Relaxed structures: FrNa2LiCu2P2

Hydrostatic pressure was applied to FrNa2LiCu2P2. The atoms and the lattice relaxed at each pressure.

FrNa2LiCu2P2 (C2/m), relaxed in PBEsol (VASP):
{"group": "C2/m", "cell": {"a": 9.099, "b": 5.248, "c": 8.293, "beta": 108.37}, "sites": [["Cu", "4f", 0.25, 0.25, 0.5], ["Fr", "2a", 0, 0, 0], ["Li", "2c", 0, 0, 0.5], ["Na", "4i", 0.0823, 0.5, 0.7189], ["P", "4i", 0.2436, 0.5, 0.2815]]}

FrNa2LiCu2P2 (C2/m), at 1 GPa, relaxed in PBEsol (VASP):
{"group": "C2/m", "cell": {"a": 9.15, "b": 5.302, "c": 7.728, "beta": 109.99}, "sites": [["Cu", "4f", 0.25, 0.25, 0.5], ["Fr", "2a", 0, 0, 0], ["Li", "2c", 0, 0, 0.5], ["Na", "4i", 0.0886, 0.5, 0.7413], ["P", "4i", 0.2405, 0.5, 0.2668]]}

FrNa2LiCu2P2 (C2/m), at 2 GPa, relaxed in PBEsol (VASP):
{"group": "C2/m", "cell": {"a": 9.243, "b": 5.382, "c": 7.252, "beta": 111.68}, "sites": [["Cu", "4f", 0.25, 0.25, 0.5], ["Fr", "2a", 0, 0, 0], ["Li", "2c", 0, 0, 0.5], ["Na", "4i", 0.0951, 0.5, 0.7652], ["P", "4i", 0.2374, 0.5, 0.2533]]}

FrNa2LiCu2P2 (C2/m), at 3 GPa, relaxed in PBEsol (VASP):
{"group": "C2/m", "cell": {"a": 9.192, "b": 5.352, "c": 7.16, "beta": 111.95}, "sites": [["Cu", "4f", 0.25, 0.25, 0.5], ["Fr", "2a", 0, 0, 0], ["Li", "2c", 0, 0, 0.5], ["Na", "4i", 0.0954, 0.5, 0.7675], ["P", "4i", 0.2371, 0.5, 0.25]]}

FrNa2LiCu2P2 (C2/m), at 4 GPa, relaxed in PBEsol (VASP):
{"group": "C2/m", "cell": {"a": 9.144, "b": 5.325, "c": 7.083, "beta": 112.17}, "sites": [["Cu", "4f", 0.25, 0.25, 0.5], ["Fr", "2a", 0, 0, 0], ["Li", "2c", 0, 0, 0.5], ["Na", "4i", 0.0958, 0.5, 0.7696], ["P", "4i", 0.2369, 0.5, 0.2472]]}

FrNa2LiCu2P2 (C2/m), at 4 GPa, relaxed in r2SCAN (VASP):
{"group": "C2/m", "cell": {"a": 9.173, "b": 5.357, "c": 7.21, "beta": 111.76}, "sites": [["Cu", "4f", 0.25, 0.25, 0.5], ["Fr", "2a", 0, 0, 0], ["Li", "2c", 0, 0, 0.5], ["Na", "4i", 0.0962, 0.5, 0.7699], ["P", "4i", 0.2389, 0.5, 0.2534]]}
